Relaxed structures: P-3m1 SrZn2P2(10-11) on I4/mmm Cs2HgO2(110)

3 cells of SrZn2P2(10-11) on 2 of Cs2HgO2(110), with [2-1-1-3] along [1-1-1]; the film is strained by −2.7% and −4.3% in the plane and +1.6% along its normal. The learned potential PET-MAD placed the film on the substrate, for up to three pairs of terminations. DFT then relaxed up to 6 Å on each side of the interface, with the rest of the substrate held and the rest of the film rigid, and the same atoms of each slab alone.

The interface (24 Cs, 12 Hg, 24 O, 42 P, 21 Sr and 42 Zn atoms), relaxed in r2SCAN+rVV10:
165
Lattice="3.0814 7.2896 0 -9.244 7.2896 0 0 0 51.84" pbc="T T F"
Cs -0.008 2.45 6.641
Cs -3.086 4.85 6.647
Cs -3.089 9.739 6.641
Cs -6.168 12.139 6.647
O -6.171 5.328 6.772
O -0.009 5.328 6.772
Hg -6.174 7.295 6.752
Hg -0.011 7.295 6.752
O -6.179 9.263 6.769
O -0.016 9.263 6.769
Hg -0.005 0.004 9.703
O -0.015 1.971 9.686
O -3.083 5.328 9.696
Hg -3.086 7.294 9.703
O -3.096 9.261 9.686
O -6.164 12.617 9.696
Cs -6.165 4.885 9.789
Cs -0.002 4.885 9.789
Cs -6.168 9.702 9.791
Cs -0.005 9.702 9.791
Cs 0 2.397 12.868
Cs -3.081 4.893 12.868
O -6.163 5.306 12.868
O 0 5.306 12.868
Hg -6.163 7.29 12.868
Hg 0 7.29 12.868
O -6.163 9.273 12.868
O 0 9.273 12.868
Cs -3.081 9.687 12.868
Cs -6.163 12.182 12.868
Hg 0 0 15.949
O 0 1.983 15.949
Cs -6.163 4.893 15.949
Cs 0 4.893 15.949
O -3.081 5.306 15.949
Hg -3.081 7.29 15.949
O -3.081 9.273 15.949
Cs -6.163 9.687 15.949
Cs 0 9.687 15.949
O -6.163 12.596 15.949
O -6.156 5.354 18.913
O -0.019 9.217 18.899
Cs -3.091 4.929 19.04
Hg -0.017 7.25 18.981
Hg -6.158 7.321 18.999
Cs -3.097 9.646 19.036
Cs 0.002 2.364 19.146
O -0.022 5.284 19.082
O -6.151 9.287 19.093
Cs -6.179 12.22 19.16
Cs 0.002 9.676 21.882
Cs -3.086 12.133 21.899
Cs -0.13 5.022 22.274
Cs -6.292 9.653 22.256
O -0.127 2.036 22.431
O -3.244 5.295 22.43
Hg -9.235 7.29 22.487
Hg -3.104 7.302 22.534
O -6.03 12.575 22.5
O -2.914 9.281 22.579
Zn -0.358 2.446 24.499
Zn -3.43 4.953 24.473
Zn -6.564 7.322 25.122
Sr -2.472 9.566 25.084
Sr -5.575 12.087 25.057
P -2.608 2.828 25.169
P -5.682 5.228 25.226
P -8.803 7.694 25.352
P 0.839 4.233 25.587
P -2.184 6.665 25.608
Sr 0.677 7.219 25.628
P -5.298 9.134 25.686
Zn -1.343 4.579 26.474
Zn -4.338 7.033 26.527
Zn -7.498 9.556 26.552
Zn -2.865 2.568 27.614
Zn -5.95 4.925 27.623
Zn -9.014 7.373 27.75
P -1.994 10.151 28.389
P -5.078 12.57 28.41
P 1.079 7.759 28.461
Sr 1.29 4.785 28.642
Sr -4.863 9.651 28.65
Sr -1.809 7.226 28.655
P -1.604 4.273 28.886
P -4.68 6.684 28.895
P -7.762 9.133 28.917
Zn -0.739 2.207 29.682
Zn -3.838 4.585 29.656
Zn -6.905 7.013 29.654
Zn 0.838 7.421 30.851
Zn -2.243 9.851 30.851
Zn -5.325 12.28 30.851
P 1.7 5.333 31.635
P -1.381 7.763 31.635
P -4.463 10.193 31.635
Sr -1.18 4.812 31.858
Sr -4.262 7.242 31.858
Sr -7.343 9.672 31.858
P -0.98 1.861 32.08
P -4.061 4.291 32.08
P -7.143 6.721 32.08
Zn 2.964 7.065 32.864
Zn -0.118 9.495 32.864
Zn -3.199 11.925 32.864
Zn 1.461 5 34.056
Zn -1.62 7.43 34.056
Zn -4.702 9.86 34.056
P -0.758 5.342 34.84
P -3.839 7.772 34.84
P -6.921 10.202 34.84
Sr -0.557 2.391 35.063
Sr -3.638 4.821 35.063
Sr -6.72 7.251 35.063
P 2.724 6.73 35.285
P -0.357 9.16 35.285
P -3.438 11.59 35.285
Zn 0.505 7.074 36.069
Zn -2.576 9.504 36.069
Zn -5.657 11.934 36.069
Zn -0.997 5.009 37.261
Zn -4.078 7.439 37.261
Zn -7.16 9.869 37.261
P -0.135 2.921 38.046
P -3.216 5.351 38.046
P -6.298 7.781 38.046
Sr -3.015 2.4 38.269
Sr -6.097 4.83 38.269
Sr -9.178 7.26 38.269
P 0.266 6.739 38.491
P -2.815 9.169 38.491
P -5.896 11.599 38.491
Zn 1.129 4.654 39.275
Zn -1.953 7.084 39.275
Zn -5.034 9.514 39.275
Zn -0.374 2.588 40.467
Zn -3.455 5.018 40.467
Zn -6.537 7.448 40.467
P -2.607 2.921 41.203
P -5.688 5.351 41.203
P -8.769 7.78 41.203
Sr 0.666 7.256 41.438
Sr -2.416 9.686 41.438
Sr -5.497 12.116 41.438
P 0.874 4.315 41.72
P -2.208 6.745 41.72
P -5.289 9.175 41.72
Zn -1.356 4.639 42.481
Zn -4.437 7.069 42.481
Zn -7.518 9.499 42.481
Zn -2.931 2.525 43.548
Zn -6.013 4.954 43.548
Zn -9.094 7.384 43.548
P 1.041 7.751 44.425
P -2.04 10.181 44.425
P -5.121 12.611 44.425
Sr 1.281 4.843 44.744
Sr -1.8 7.273 44.744
Sr -4.882 9.703 44.744
P -1.585 4.336 44.933
P -4.666 6.766 44.933
P -7.748 9.196 44.933
Zn -0.756 2.206 45.153
Zn -3.837 4.636 45.153
Zn -6.918 7.066 45.153

The strained slab of P-3m1 SrZn2P2(10-11) alone (42 P, 21 Sr and 42 Zn atoms), relaxed in r2SCAN+rVV10:
105
Lattice="3.0814 7.2896 0 -9.244 7.2896 0 0 0 33.6" pbc="T T F"
Zn -0.394 2.535 6.72
Zn -3.476 4.965 6.72
Zn -6.557 7.395 6.72
P -2.65 2.832 6.914
P -5.731 5.262 6.914
P -8.813 7.692 6.914
Sr 0.657 7.202 7.107
Sr -2.424 9.632 7.108
Sr -5.506 12.061 7.107
P 0.889 4.283 7.428
P -2.192 6.713 7.428
P -5.274 9.143 7.428
Zn -1.291 4.667 8.309
Zn -4.372 7.096 8.309
Zn -7.453 9.526 8.309
Zn -2.87 2.53 9.359
Zn -5.952 4.959 9.359
Zn -9.033 7.389 9.359
P 1.071 7.728 10.14
P -2.011 10.158 10.14
P -5.092 12.588 10.14
Sr 1.277 4.789 10.419
Sr -1.804 7.219 10.419
Sr -4.885 9.649 10.419
P -1.62 4.25 10.651
P -4.701 6.68 10.651
P -7.782 9.109 10.651
Zn -0.764 2.157 11.402
Zn -3.846 4.587 11.402
Zn -6.927 7.016 11.402
Zn 0.821 7.411 12.59
Zn -2.26 9.841 12.59
Zn -5.341 12.271 12.59
P 1.684 5.323 13.374
P -1.398 7.753 13.374
P -4.479 10.183 13.374
Sr -1.197 4.803 13.597
Sr -4.278 7.232 13.597
Sr -7.36 9.662 13.597
P -0.997 1.852 13.819
P -4.078 4.282 13.819
P -7.16 6.712 13.819
Zn 2.947 7.056 14.603
Zn -0.134 9.486 14.603
Zn -3.216 11.916 14.603
Zn 1.445 4.99 15.796
Zn -1.637 7.42 15.796
Zn -4.718 9.85 15.796
P -0.775 5.332 16.58
P -3.856 7.762 16.58
P -6.937 10.192 16.58
Sr -0.574 2.382 16.802
Sr -3.655 4.812 16.802
Sr -6.736 7.241 16.802
P 2.708 6.721 17.025
P -0.374 9.151 17.025
P -3.455 11.581 17.025
Zn 0.489 7.065 17.808
Zn -2.593 9.495 17.808
Zn -5.674 11.925 17.808
Zn -1.014 4.999 19.001
Zn -4.095 7.429 19.001
Zn -7.176 9.859 19.001
P -0.151 2.912 19.785
P -3.233 5.341 19.785
P -6.314 7.771 19.785
Sr -3.032 2.391 20.008
Sr -6.113 4.821 20.008
Sr -9.194 7.251 20.008
P 0.25 6.73 20.23
P -2.832 9.16 20.23
P -5.913 11.589 20.23
Zn 1.112 4.644 21.014
Zn -1.969 7.074 21.014
Zn -5.051 9.504 21.014
Zn -0.39 2.579 22.207
Zn -3.472 5.008 22.207
Zn -6.553 7.438 22.207
P -2.623 2.911 22.942
P -5.705 5.341 22.942
P -8.786 7.771 22.942
Sr 0.649 7.246 23.178
Sr -2.432 9.676 23.178
Sr -5.514 12.106 23.178
P 0.857 4.305 23.46
P -2.224 6.735 23.46
P -5.306 9.165 23.46
Zn -1.372 4.63 24.221
Zn -4.454 7.06 24.221
Zn -7.535 9.49 24.221
Zn -2.948 2.515 25.288
Zn -6.029 4.945 25.288
Zn -9.111 7.375 25.288
P 1.025 7.741 26.165
P -2.057 10.171 26.165
P -5.138 12.601 26.165
Sr 1.264 4.834 26.484
Sr -1.817 7.263 26.484
Sr -4.898 9.693 26.484
P -1.602 4.327 26.672
P -4.683 6.757 26.672
P -7.764 9.187 26.672
Zn -0.772 2.196 26.893
Zn -3.854 4.626 26.893
Zn -6.935 7.056 26.893
